Relaxed surfaces of In3ScO6 (Ia-3)

Miller indices refer to the conventional cell with roughly a = 10.1 Å. A slab's termination, or an adsorbate's site, needn't be the most stable one. Unless it was free, the lattice is the bulk crystal's, which may come from another functional.

A (111) slab (36 In, 72 O and 12 Sc atoms), relaxed in r2SCAN:
120
Lattice="14.2721 0 0 7.1361 12.36 0 0 0 22.7975" pbc="T T F"
O 5.494 3.086 7.451
O 8.852 3.215 7.451
O 7.062 6.059 7.451
O 7.382 0.049 7.786
O 3.488 5.943 7.786
O 10.539 6.368 7.786
O 14.459 6.21 7.947
O 12.421 9.093 7.947
O 15.936 9.417 7.947
O 16.113 3.347 8.011
O 9.114 9.093 8.011
O 17.59 12.281 8.011
Sc 7.136 4.12 8.194
In 12.477 6.983 8.29
In 16.258 7.314 8.29
In 14.081 10.423 8.29
In 5.689 1.218 8.411
In 10.373 4.317 8.411
In 5.347 6.824 8.411
In 8.937 1.34 8.513
In 3.828 3.951 8.513
In 8.643 7.069 8.513
Sc 14.36 4.215 8.577
Sc 10.742 10.177 8.577
Sc 17.714 10.329 8.577
In 12.17 0.825 8.771
In 1.766 1.408 8.771
O 13.89 2.002 8.804
In 7.472 10.127 8.771
O 19.866 11.028 8.804
O 9.061 11.69 8.804
O 12.385 4.782 9.017
O 18.21 8.335 9.017
O 12.221 11.603 9.017
O 3.843 1.841 9.324
O 10.756 2.407 9.324
O 6.809 8.111 9.324
O 7.196 2.283 9.508
O 5.515 4.987 9.508
O 8.698 5.09 9.508
O 12.609 7.332 10.392
O 15.89 7.254 10.392
O 14.317 10.134 10.392
O 14.605 4.219 10.584
O 10.623 9.962 10.584
O 17.588 10.539 10.584
O 12.345 0.716 10.91
O 9.134 0.758 10.866
O 1.584 1.311 10.91
O 3.226 4.07 10.866
O 9.048 7.531 10.866
O 7.479 10.332 10.91
In 13.949 2.175 11.243
In 12.714 5.269 11.167
In 17.624 8.377 11.167
In 19.686 10.993 11.243
In 12.478 11.075 11.167
In 9.181 11.552 11.243
Sc 3.568 2.06 11.399
Sc 10.704 2.06 11.399
Sc 7.136 8.24 11.399
Sc 14.272 8.24 11.399
In 7.459 1.945 11.554
In 5.091 4.928 11.554
In 16.066 5.405 11.63
In 8.858 5.487 11.554
In 10.92 8.103 11.63
In 15.83 11.211 11.63
O 3.91 0.05 11.931
O 5.552 2.809 11.887
O 9.064 3.404 11.887
O 12.274 3.362 11.931
O 6.793 6.148 11.887
O 5.224 8.949 11.931
O 10.956 5.941 12.213
O 17.921 6.518 12.213
O 13.939 12.261 12.213
O 14.227 6.346 12.406
O 15.935 9.148 12.406
O 12.654 9.226 12.406
O 14.213 1.837 13.289
O 19.847 11.39 13.289
O 8.757 11.493 13.289
O 10.652 1.713 13.473
O 3.293 2.279 13.473
O 7.463 8.369 13.473
O 16.323 4.877 13.781
O 10.334 8.146 13.781
O 16.159 11.698 13.781
O 7.518 2.118 13.994
In 5.37 2.712 14.027
In 9.238 3.295 14.027
O 5.211 4.79 13.994
O 8.679 5.452 13.994
In 6.8 6.353 14.027
Sc 10.83 6.152 14.22
Sc 17.802 6.303 14.22
Sc 14.185 12.265 14.22
In 3.308 0.169 14.285
In 12.471 2.78 14.285
In 5.629 9.411 14.285
In 15.72 2.902 14.386
In 8.925 9.656 14.386
In 18.172 12.163 14.386
In 14.463 6.057 14.508
In 12.286 9.166 14.508
In 16.067 9.497 14.508
Sc 0 0 14.604
O 5.296 0.773 14.786
O 10.955 4.199 14.786
O 5.158 7.387 14.786
O 12.608 7.063 14.851
O 16.124 7.387 14.851
O 14.085 10.27 14.851
O 14.026 4.071 15.012
O 18.006 10.112 15.012
O 10.784 10.537 15.012
O 12.556 0.905 15.347
O 1.642 1.034 15.347
O 7.21 10.421 15.347

A (111) slab with OH added as an adsorbate (1 H, 36 In, 73 O and 12 Sc atoms, net moment 1 μB), relaxed in r2SCAN with the first 62 atoms held:
122
Lattice="14.2721 0 0 7.1361 12.36 0 0 0 22.7975" pbc="T T F"
O 5.494 3.086 6.201
O 8.852 3.215 6.201
O 7.062 6.059 6.201
O 7.382 0.049 6.536
O 3.488 5.943 6.536
O 10.539 6.368 6.536
O 14.459 6.21 6.697
O 12.421 9.093 6.697
O 15.936 9.417 6.697
O 16.113 3.347 6.761
O 9.114 9.093 6.761
O 17.59 12.281 6.761
Sc 7.136 4.12 6.944
In 12.477 6.983 7.04
In 16.258 7.314 7.04
In 14.081 10.423 7.04
In 5.689 1.218 7.161
In 10.373 4.317 7.161
In 5.347 6.824 7.161
In 8.937 1.34 7.263
In 3.828 3.951 7.263
Sc 14.36 4.215 7.327
In 8.643 7.069 7.263
Sc 10.742 10.177 7.327
Sc 17.714 10.329 7.327
In 12.17 0.825 7.521
In 1.766 1.408 7.521
In 7.472 10.127 7.521
O 13.89 2.002 7.554
O 19.866 11.028 7.554
O 9.061 11.69 7.554
O 12.385 4.782 7.767
O 18.21 8.335 7.767
O 12.221 11.603 7.767
O 3.843 1.841 8.074
O 10.756 2.407 8.074
O 6.809 8.111 8.074
O 7.196 2.283 8.258
O 5.515 4.987 8.258
O 8.698 5.09 8.258
O 12.609 7.332 9.142
O 15.89 7.254 9.142
O 14.317 10.134 9.142
O 14.605 4.219 9.334
O 10.623 9.962 9.334
O 17.588 10.539 9.334
O 9.134 0.758 9.616
O 3.226 4.07 9.616
O 9.048 7.531 9.616
O 12.345 0.716 9.66
O 1.584 1.311 9.66
O 7.479 10.332 9.66
In 12.714 5.269 9.917
In 17.624 8.377 9.917
In 12.478 11.075 9.917
In 13.949 2.175 9.993
In 19.686 10.993 9.993
In 9.181 11.552 9.993
Sc 3.568 2.06 10.149
Sc 10.704 2.06 10.149
Sc 7.136 8.24 10.149
Sc 14.272 8.24 10.149
In 7.467 1.941 10.313
In 5.083 4.923 10.314
In 8.857 5.496 10.314
In 16.064 5.417 10.369
In 10.931 8.1 10.369
In 15.822 11.203 10.369
O 3.897 0.043 10.695
O 5.548 2.786 10.663
O 9.086 3.411 10.662
O 12.286 3.353 10.694
O 6.774 6.164 10.663
O 5.225 8.964 10.695
O 11.001 5.955 10.939
O 17.887 6.55 10.94
O 13.929 12.216 10.939
O 14.222 6.35 11.149
O 15.934 9.142 11.149
O 12.66 9.228 11.149
O 14.205 1.816 12.044
O 19.869 11.394 12.044
O 8.743 11.51 12.044
O 10.655 1.711 12.246
O 3.291 2.277 12.246
O 7.463 8.372 12.246
O 7.585 1.953 12.55
O 5.033 4.814 12.549
O 16.283 4.896 12.524
O 8.789 5.594 12.548
O 10.371 8.17 12.523
O 16.162 11.653 12.524
In 5.513 2.794 12.855
In 9.093 3.379 12.853
Sc 10.837 6.148 12.936
In 6.8 6.187 12.854
Sc 17.803 6.31 12.937
Sc 14.178 12.262 12.936
In 3.363 0.2 13.011
In 12.417 2.814 13.01
In 5.628 9.347 13.011
In 15.713 2.928 13.103
In 8.953 9.649 13.103
In 18.152 12.142 13.103
Sc 0.001 0 13.275
In 14.456 6.068 13.251
In 12.3 9.167 13.252
In 16.062 9.485 13.251
O 5.329 0.831 13.566
O 10.888 4.199 13.563
O 12.615 7.068 13.608
O 5.193 7.33 13.565
O 16.117 7.39 13.607
O 14.086 10.262 13.607
O 13.995 4.063 13.732
O 18.028 10.088 13.732
O 10.794 10.569 13.731
O 12.547 0.901 14.078
O 1.642 1.043 14.079
O 7.136 4.123 14.078
O 7.219 10.416 14.079
H 7.141 4.125 15.041

A (111) slab with OH added as an adsorbate (1 H, 36 In, 73 O and 12 Sc atoms, net moment 1 μB), relaxed in r2SCAN with the first 62 atoms held:
122
Lattice="14.2721 0 0 7.1361 12.36 0 0 0 22.7975" pbc="T T F"
O 5.494 3.086 6.201
O 8.852 3.215 6.201
O 7.062 6.059 6.201
O 7.382 0.049 6.536
O 3.488 5.943 6.536
O 10.539 6.368 6.536
O 14.459 6.21 6.697
O 12.421 9.093 6.697
O 15.936 9.417 6.697
O 16.113 3.347 6.761
O 9.114 9.093 6.761
O 17.59 12.281 6.761
Sc 7.136 4.12 6.944
In 12.477 6.983 7.04
In 16.258 7.314 7.04
In 14.081 10.423 7.04
In 5.689 1.218 7.161
In 10.373 4.317 7.161
In 5.347 6.824 7.161
In 8.937 1.34 7.263
In 3.828 3.951 7.263
Sc 14.36 4.215 7.327
In 8.643 7.069 7.263
Sc 10.742 10.177 7.327
Sc 17.714 10.329 7.327
In 12.17 0.825 7.521
In 1.766 1.408 7.521
In 7.472 10.127 7.521
O 13.89 2.002 7.554
O 19.866 11.028 7.554
O 9.061 11.69 7.554
O 12.385 4.782 7.767
O 18.21 8.335 7.767
O 12.221 11.603 7.767
O 3.843 1.841 8.074
O 10.756 2.407 8.074
O 6.809 8.111 8.074
O 7.196 2.283 8.258
O 5.515 4.987 8.258
O 8.698 5.09 8.258
O 12.609 7.332 9.142
O 15.89 7.254 9.142
O 14.317 10.134 9.142
O 14.605 4.219 9.334
O 10.623 9.962 9.334
O 17.588 10.539 9.334
O 9.134 0.758 9.616
O 3.226 4.07 9.616
O 9.048 7.531 9.616
O 12.345 0.716 9.66
O 1.584 1.311 9.66
O 7.479 10.332 9.66
In 12.714 5.269 9.917
In 17.624 8.377 9.917
In 12.478 11.075 9.917
In 13.949 2.175 9.993
In 19.686 10.993 9.993
In 9.181 11.552 9.993
Sc 3.568 2.06 10.149
Sc 10.704 2.06 10.149
Sc 7.136 8.24 10.149
Sc 14.272 8.24 10.149
In 7.447 1.949 10.309
In 5.068 4.957 10.317
In 16.072 5.45 10.306
In 8.848 5.486 10.304
In 10.925 8.095 10.372
In 15.825 11.209 10.377
O 5.526 2.771 10.64
O 9.068 3.399 10.636
O 6.806 6.17 10.614
O 3.904 0.036 10.696
O 12.314 3.342 10.723
O 5.226 8.968 10.693
O 10.946 5.926 10.958
O 17.924 6.521 10.992
O 13.934 12.259 10.965
O 14.143 6.404 11.135
O 12.64 9.241 11.153
O 15.932 9.155 11.152
O 19.819 11.401 12.036
O 14.334 1.858 12.118
O 8.741 11.524 12.051
O 10.667 1.717 12.222
O 3.256 2.235 12.25
O 7.437 8.374 12.236
O 16.173 4.948 12.304
O 10.313 8.155 12.519
O 16.15 11.696 12.53
O 5.265 4.771 12.62
O 7.518 2.115 12.75
O 8.67 5.453 12.744
In 5.347 2.719 12.796
In 9.239 3.294 12.776
In 6.775 6.346 12.76
In 3.369 0.132 12.935
Sc 10.807 6.151 12.965
In 5.576 9.352 13.034
Sc 14.194 12.263 12.97
In 12.513 2.807 13.055
Sc 17.743 6.093 13.14
In 8.901 9.654 13.132
In 18.134 12.17 13.139
In 14.433 6.088 13.222
In 15.859 3.125 13.293
In 12.278 9.162 13.252
In 16.063 9.453 13.257
Sc 21.299 12.317 13.26
O 5.298 0.771 13.542
O 10.959 4.199 13.533
O 12.569 7.072 13.61
O 5.118 7.331 13.554
O 16.101 7.368 13.629
O 14.079 10.264 13.594
O 14.025 4.108 13.815
O 17.993 10.118 13.759
O 10.764 10.542 13.752
O 12.544 0.908 14.088
O 1.621 1.061 14.082
O 7.176 10.428 14.074
O 3.041 4.378 14.476
H 3.137 4.325 15.43

A (111) slab (36 In, 72 O and 12 Sc atoms), relaxed in HSE06+D4 with the first 62 atoms held:
120
Lattice="14.2721 0 0 7.1361 12.36 0 0 0 22.7975" pbc="T T F"
O 5.494 3.086 6.201
O 8.852 3.215 6.201
O 7.062 6.059 6.201
O 7.382 0.049 6.536
O 3.488 5.943 6.536
O 10.539 6.368 6.536
O 14.459 6.21 6.697
O 12.421 9.093 6.697
O 15.936 9.417 6.697
O 16.113 3.347 6.761
O 9.114 9.093 6.761
O 17.59 12.281 6.761
Sc 7.136 4.12 6.944
In 12.477 6.983 7.04
In 16.258 7.314 7.04
In 14.081 10.423 7.04
In 5.689 1.218 7.161
In 10.373 4.317 7.161
In 5.347 6.824 7.161
In 8.937 1.34 7.263
In 3.828 3.951 7.263
Sc 14.36 4.215 7.327
In 8.643 7.069 7.263
Sc 10.742 10.177 7.327
Sc 17.714 10.329 7.327
In 12.17 0.825 7.521
In 1.766 1.408 7.521
In 7.472 10.127 7.521
O 13.89 2.002 7.554
O 19.866 11.028 7.554
O 9.061 11.69 7.554
O 12.385 4.782 7.767
O 18.21 8.335 7.767
O 12.221 11.603 7.767
O 3.843 1.841 8.074
O 10.756 2.407 8.074
O 6.809 8.111 8.074
O 7.196 2.283 8.258
O 5.515 4.987 8.258
O 8.698 5.09 8.258
O 12.609 7.332 9.142
O 15.89 7.254 9.142
O 14.317 10.134 9.142
O 14.605 4.219 9.334
O 10.623 9.962 9.334
O 17.588 10.539 9.334
O 9.134 0.758 9.616
O 3.226 4.07 9.616
O 9.048 7.531 9.616
O 12.345 0.716 9.66
O 1.584 1.311 9.66
O 7.479 10.332 9.66
In 12.714 5.269 9.917
In 17.624 8.377 9.917
In 12.478 11.075 9.917
In 13.949 2.175 9.993
In 19.686 10.993 9.993
In 9.181 11.552 9.993
Sc 3.568 2.06 10.149
Sc 10.704 2.06 10.149
Sc 7.136 8.24 10.149
Sc 14.272 8.24 10.149
In 7.463 1.947 10.287
In 5.091 4.924 10.287
In 8.855 5.49 10.287
In 16.068 5.406 10.355
In 10.92 8.101 10.355
In 15.828 11.213 10.355
O 5.556 2.81 10.617
O 9.06 3.406 10.617
O 6.792 6.143 10.617
O 3.908 0.049 10.663
O 12.276 3.36 10.663
O 5.225 8.951 10.663
O 10.949 5.941 10.931
O 17.925 6.512 10.931
O 13.942 12.267 10.931
O 14.231 6.342 11.128
O 12.649 9.225 11.128
O 15.936 9.154 11.128
O 14.21 1.842 12.02
O 19.844 11.385 12.02
O 8.762 11.493 12.02
O 10.647 1.716 12.206
O 3.299 2.282 12.206
O 7.462 8.362 12.206
O 16.326 4.874 12.494
O 10.331 8.144 12.494
O 16.16 11.701 12.494
O 7.524 2.125 12.712
In 5.375 2.71 12.738
In 9.238 3.3 12.738
O 5.215 4.782 12.712
O 8.67 5.453 12.712
In 6.795 6.35 12.738
Sc 10.826 6.154 12.926
Sc 17.802 6.298 12.926
Sc 14.189 12.268 12.926
In 3.311 0.172 13.002
In 12.468 2.781 13.002
In 5.63 9.407 13.002
In 15.719 2.902 13.091
In 8.926 9.656 13.091
In 18.172 12.162 13.091
In 14.463 6.057 13.213
In 12.286 9.166 13.213
In 16.067 9.497 13.213
Sc 0 0 13.31
O 5.301 0.774 13.483
O 10.951 4.203 13.483
O 12.608 7.066 13.542
O 5.156 7.383 13.483
O 16.121 7.386 13.542
O 14.087 10.268 13.542
O 14.029 4.075 13.699
O 18.001 10.112 13.699
O 10.786 10.533 13.699
O 12.553 0.903 14.042
O 1.642 1.038 14.042
O 7.214 10.419 14.042

A (111) slab with OH added as an adsorbate (1 H, 36 In, 73 O and 12 Sc atoms, net moment 1 μB), relaxed in HSE06+D4 with the first 62 atoms held:
122
Lattice="14.2721 0 0 7.1361 12.36 0 0 0 22.7975" pbc="T T F"
O 5.494 3.086 6.201
O 8.852 3.215 6.201
O 7.062 6.059 6.201
O 7.382 0.049 6.536
O 3.488 5.943 6.536
O 10.539 6.368 6.536
O 14.459 6.21 6.697
O 12.421 9.093 6.697
O 15.936 9.417 6.697
O 16.113 3.347 6.761
O 9.114 9.093 6.761
O 17.59 12.281 6.761
Sc 7.136 4.12 6.944
In 12.477 6.983 7.04
In 16.258 7.314 7.04
In 14.081 10.423 7.04
In 5.689 1.218 7.161
In 10.373 4.317 7.161
In 5.347 6.824 7.161
In 8.937 1.34 7.263
In 3.828 3.951 7.263
Sc 14.36 4.215 7.327
In 8.643 7.069 7.263
Sc 10.742 10.177 7.327
Sc 17.714 10.329 7.327
In 12.17 0.825 7.521
In 1.766 1.408 7.521
In 7.472 10.127 7.521
O 13.89 2.002 7.554
O 19.866 11.028 7.554
O 9.061 11.69 7.554
O 12.385 4.782 7.767
O 18.21 8.335 7.767
O 12.221 11.603 7.767
O 3.843 1.841 8.074
O 10.756 2.407 8.074
O 6.809 8.111 8.074
O 7.196 2.283 8.258
O 5.515 4.987 8.258
O 8.698 5.09 8.258
O 12.609 7.332 9.142
O 15.89 7.254 9.142
O 14.317 10.134 9.142
O 14.605 4.219 9.334
O 10.623 9.962 9.334
O 17.588 10.539 9.334
O 9.134 0.758 9.616
O 3.226 4.07 9.616
O 9.048 7.531 9.616
O 12.345 0.716 9.66
O 1.584 1.311 9.66
O 7.479 10.332 9.66
In 12.714 5.269 9.917
In 17.624 8.377 9.917
In 12.478 11.075 9.917
In 13.949 2.175 9.993
In 19.686 10.993 9.993
In 9.181 11.552 9.993
Sc 3.568 2.06 10.149
Sc 10.704 2.06 10.149
Sc 7.136 8.24 10.149
Sc 14.272 8.24 10.149
In 7.453 1.95 10.291
In 5.067 4.954 10.299
In 8.845 5.49 10.286
In 16.074 5.451 10.269
In 10.925 8.093 10.344
In 15.824 11.21 10.346
O 5.526 2.764 10.618
O 9.065 3.402 10.613
O 6.805 6.167 10.593
O 3.904 0.033 10.677
O 12.311 3.342 10.697
O 5.226 8.974 10.678
O 10.941 5.926 10.926
O 13.934 12.263 10.934
O 17.934 6.521 10.959
O 14.138 6.406 11.109
O 12.639 9.241 11.126
O 15.933 9.157 11.124
O 19.817 11.403 12.013
O 8.753 11.54 12.039
O 14.338 1.857 12.094
O 10.659 1.717 12.197
O 3.252 2.218 12.236
O 7.44 8.368 12.21
O 16.177 4.958 12.252
O 10.309 8.154 12.479
O 16.153 11.7 12.488
O 5.265 4.758 12.583
O 7.526 2.121 12.712
In 9.24 3.3 12.734
O 8.662 5.454 12.71
In 6.771 6.339 12.719
In 5.357 2.712 12.752
In 3.403 0.118 12.891
Sc 10.803 6.154 12.918
Sc 14.208 12.262 12.921
In 12.514 2.808 13.006
In 5.576 9.343 13
Sc 17.739 6.095 13.081
In 8.901 9.655 13.084
In 18.132 12.17 13.091
In 15.849 3.138 13.219
In 14.433 6.093 13.176
In 12.285 9.158 13.207
In 16.063 9.449 13.212
Sc 21.285 12.318 13.202
O 5.314 0.772 13.49
O 10.959 4.201 13.472
O 5.122 7.323 13.5
O 14.087 10.261 13.538
O 12.568 7.077 13.557
O 16.094 7.368 13.573
O 14.025 4.117 13.74
O 17.987 10.116 13.691
O 10.773 10.531 13.687
O 12.539 0.908 14.029
O 7.175 10.425 14.01
O 1.642 1.051 14.069
O 3.015 4.39 14.42
H 3.102 4.339 15.371
